Relaxed surfaces of Nb2SnB (P63/mmc)

Miller indices refer to the conventional cell with roughly a = 3.3 Å, c = 14.1 Å. A slab's termination, or an adsorbate's site, needn't be the most stable one. Unless it was free, the lattice is the bulk crystal's, which may come from another functional.

A (10-10) slab (6 B, 12 Nb and 6 Sn atoms), relaxed in r2SCAN:
24
Lattice="3.2861 0 0 0 14.035 0 0 0 24.2662" pbc="T T F"
Sn 1.643 3.509 7.375
Nb 0 1.369 8.563
Nb 0 5.648 8.563
B 1.643 0.015 9.198
B 1.643 7.002 9.198
Nb 0 8.146 10.235
Nb 0 12.907 10.235
Sn 0 3.509 10.411
Sn 1.643 10.526 10.803
Nb 1.643 1.238 11.245
Nb 1.643 5.779 11.245
B 0 0 12.133
B 0 7.018 12.133
Nb 1.643 8.256 13.021
Nb 1.643 12.797 13.021
Sn 1.643 3.509 13.463
Sn 0 10.526 13.856
Nb 0 1.128 14.032
Nb 0 5.889 14.032
B 1.643 7.033 15.069
B 1.643 14.02 15.069
Nb 0 8.387 15.703
Nb 0 12.666 15.703
Sn 1.643 10.526 16.891

A (10-10) slab with H added as an adsorbate (12 B, 1 H, 24 Nb and 12 Sn atoms), relaxed in r2SCAN with the first 26 atoms held:
49
Lattice="6.5722 0 0 0 14.035 0 0 0 24.2662" pbc="T T F"
Sn 1.643 3.509 6.125
Sn 4.929 3.509 6.125
Nb 0 1.369 7.313
Nb 3.286 1.369 7.313
Nb 0 5.648 7.313
Nb 3.286 5.648 7.313
B 1.643 0.015 7.948
B 4.929 0.015 7.948
B 1.643 7.002 7.948
B 4.929 7.002 7.948
Nb 0 8.146 8.985
Nb 3.286 8.146 8.985
Nb 0 12.907 8.985
Nb 3.286 12.907 8.985
Sn 0 3.509 9.161
Sn 3.286 3.509 9.161
Sn 1.643 10.526 9.553
Sn 4.929 10.526 9.553
Nb 1.643 1.238 9.995
Nb 4.929 1.238 9.995
Nb 1.643 5.779 9.995
Nb 4.929 5.779 9.995
B 0 0 10.883
B 3.286 0 10.883
B 0 7.018 10.883
B 3.286 7.018 10.883
Nb 1.643 8.259 11.783
Nb 4.929 8.259 11.783
Nb 1.643 12.797 11.804
Nb 4.929 12.786 11.782
Sn 1.643 3.507 12.207
Sn 4.929 3.521 12.193
Sn 0 10.527 12.621
Sn 3.287 10.527 12.621
Nb 3.305 1.138 12.767
Nb 6.554 1.138 12.767
Nb 0.002 5.887 12.778
Nb 3.284 5.887 12.778
B 1.643 0.055 13.818
B 1.643 7.019 13.823
B 4.929 7.017 13.822
B 4.929 14.024 13.813
Nb 3.289 8.369 14.454
Nb 6.57 8.369 14.454
Nb 3.312 12.674 14.464
Nb 6.546 12.674 14.464
H 1.643 13.628 15.054
Sn 1.643 10.511 15.61
Sn 4.929 10.516 15.625

A (10-10) slab with H added as an adsorbate (12 B, 1 H, 24 Nb and 12 Sn atoms), relaxed in r2SCAN with the first 26 atoms held:
49
Lattice="6.5722 0 0 0 14.035 0 0 0 24.2662" pbc="T T F"
Sn 1.643 3.509 6.125
Sn 4.929 3.509 6.125
Nb 0 1.369 7.313
Nb 3.286 1.369 7.313
Nb 0 5.648 7.313
Nb 3.286 5.648 7.313
B 1.643 0.015 7.948
B 4.929 0.015 7.948
B 1.643 7.002 7.948
B 4.929 7.002 7.948
Nb 0 8.146 8.985
Nb 3.286 8.146 8.985
Nb 0 12.907 8.985
Nb 3.286 12.907 8.985
Sn 0 3.509 9.161
Sn 3.286 3.509 9.161
Sn 1.643 10.526 9.553
Sn 4.929 10.526 9.553
Nb 1.643 1.238 9.995
Nb 4.929 1.238 9.995
Nb 1.643 5.779 9.995
Nb 4.929 5.779 9.995
B 0 0 10.883
B 3.286 0 10.883
B 0 7.018 10.883
B 3.286 7.018 10.883
Nb 1.643 8.255 11.779
Nb 4.929 8.258 11.78
Nb 1.643 12.805 11.81
Nb 4.929 12.777 11.764
Sn 1.643 3.518 12.138
Sn 4.93 3.507 12.222
Sn 0.003 10.52 12.599
Sn 3.283 10.519 12.599
Nb 3.311 1.12 12.777
Nb 6.548 1.12 12.777
Nb 3.287 5.889 12.78
Nb 6.571 5.889 12.78
B 1.643 7.023 13.821
B 4.929 7.028 13.821
B 4.929 13.995 13.801
H 1.643 1.29 13.919
B 1.643 14.002 13.895
Nb 0.003 8.376 14.455
Nb 3.283 8.376 14.455
Nb 3.301 12.644 14.456
Nb 6.557 12.644 14.456
Sn 1.643 10.516 15.632
Sn 4.929 10.498 15.643

A (10-10) slab with H added as an adsorbate (12 B, 1 H, 24 Nb and 12 Sn atoms), relaxed in r2SCAN with the first 26 atoms held:
49
Lattice="6.5722 0 0 0 14.035 0 0 0 24.2662" pbc="T T F"
Sn 1.643 3.509 6.125
Sn 4.929 3.509 6.125
Nb 0 1.369 7.313
Nb 3.286 1.369 7.313
Nb 0 5.648 7.313
Nb 3.286 5.648 7.313
B 1.643 0.015 7.948
B 4.929 0.015 7.948
B 1.643 7.002 7.948
B 4.929 7.002 7.948
Nb 0 8.146 8.985
Nb 3.286 8.146 8.985
Nb 0 12.907 8.985
Nb 3.286 12.907 8.985
Sn 0 3.509 9.161
Sn 3.286 3.509 9.161
Sn 1.643 10.526 9.553
Sn 4.929 10.526 9.553
Nb 1.643 1.238 9.995
Nb 4.929 1.238 9.995
Nb 1.643 5.779 9.995
Nb 4.929 5.779 9.995
B 0 0 10.883
B 3.286 0 10.883
B 0 7.018 10.883
B 3.286 7.018 10.883
Nb 1.646 8.255 11.767
Nb 4.926 8.255 11.767
Nb 1.639 12.791 11.781
Nb 4.933 12.791 11.781
Sn 1.636 3.507 12.205
Sn 4.936 3.507 12.205
Sn 3.286 10.524 12.592
Sn 0 10.477 12.679
Nb 0 1.128 12.781
Nb 3.286 1.13 12.78
Nb 0 5.892 12.787
Nb 3.286 5.875 12.773
B 1.651 7.029 13.8
B 4.921 7.029 13.8
B 1.643 14.024 13.817
B 4.929 14.024 13.817
Nb 3.286 8.381 14.44
Nb 3.286 12.672 14.446
Nb 0 12.679 14.462
Nb 0 8.282 14.642
Sn 1.651 10.532 15.64
Sn 4.921 10.532 15.64
H 0 7.658 16.323
